Sr2Ag2ZrSe3S2 (C2/m)

Sr2Ag2ZrSe3S2 was modelled from Sr2Ag2ZrS5 (C2/m; itself a constructed crystal) by replacing 60% of the S by Se in an ordered pattern.

How was it computed?
HSE06: hybrid DFT (VASP), gave the structure
r2SCAN: meta-GGA DFT (VASP), relaxed for itself

Computing times, on virtual CPUs of a shared Intel Xeon server
Method | k-points | One run
HSE06 (VASP) | 3×3×3 | 9 min on 16 CPUs
r2SCAN (VASP) | 7×7×7 | 3.8 min on 6 CPUs
OFR2 (VASP) | 7×7×7 | 5 min on 2 CPUs
r2SCAN+rVV10 (VASP) | 7×7×7 | 7.8 min on 4 CPUs
One run is the wall time to compute the 10-atom cell from scratch, at fixed geometry with those k-points, plus any analysis of its bands, orbitals and charges, which differs between methods. Semilocal runs correct the energies, forces and stresses of HSE06 (VASP) for a coarse k-mesh, and a single run's time leaves them out.

The formation energy's elemental references include the S8 molecule. The HSE06 k-mesh is coarse, which can put its gap about 0.1 eV off.

Where are the atoms?
The crystal is monoclinic (C2/m). Its primitive cell in JSON:
{"lattice_angstrom": [[0.0, -3.9558, 0.0], [-6.6689, 1.9779, -0.0219], [-1.4089, 1.9779, -9.2557]], "species": ["Se", "Se", "Se", "S", "S", "Sr", "Sr", "Zr", "Ag", "Ag"], "fractional": [[0.5, 0.5, 0.5], [0.8262, 0.9204, 0.7319], [0.1738, 0.0796, 0.2681], [0.6038, 0.2621, 0.9454], [0.3962, 0.7379, 0.0546], [0.8489, 0.4472, 0.2506], [0.1511, 0.5528, 0.7494], [0.0, 0.0, 0.0], [0.655, 0.8897, 0.4203], [0.345, 0.1103, 0.5797]]}

What does the calculation predict?
Property | Method and value
Band gap (eV) | HSE06 gives 0.88, r2SCAN gives 0.32
Formation energy (eV/atom) | HSE06 gives −1.424, r2SCAN gives −1.485
Volume per atom (Å³) | HSE06 gives 24.40, r2SCAN gives 24.40

In HSE06 the valence edge is mainly Se p and Ag d. PBEsol in the program VASP disagrees on the band gap, giving 0.00 eV. All-electron PBEsol in the program FLEUR disagrees on the band gap, giving 0.04 eV.

What is known of its stability?
At 0 K, the machine-learned potential SevenNet-0+D3(BJ) finds no imaginary vibration in a supercell of 80 atoms. Its HSE06 energy of mixing from Sr2Ag2ZrS5 and Sr2Ag2ZrSe5 in the C2/m structure is +7 meV/atom.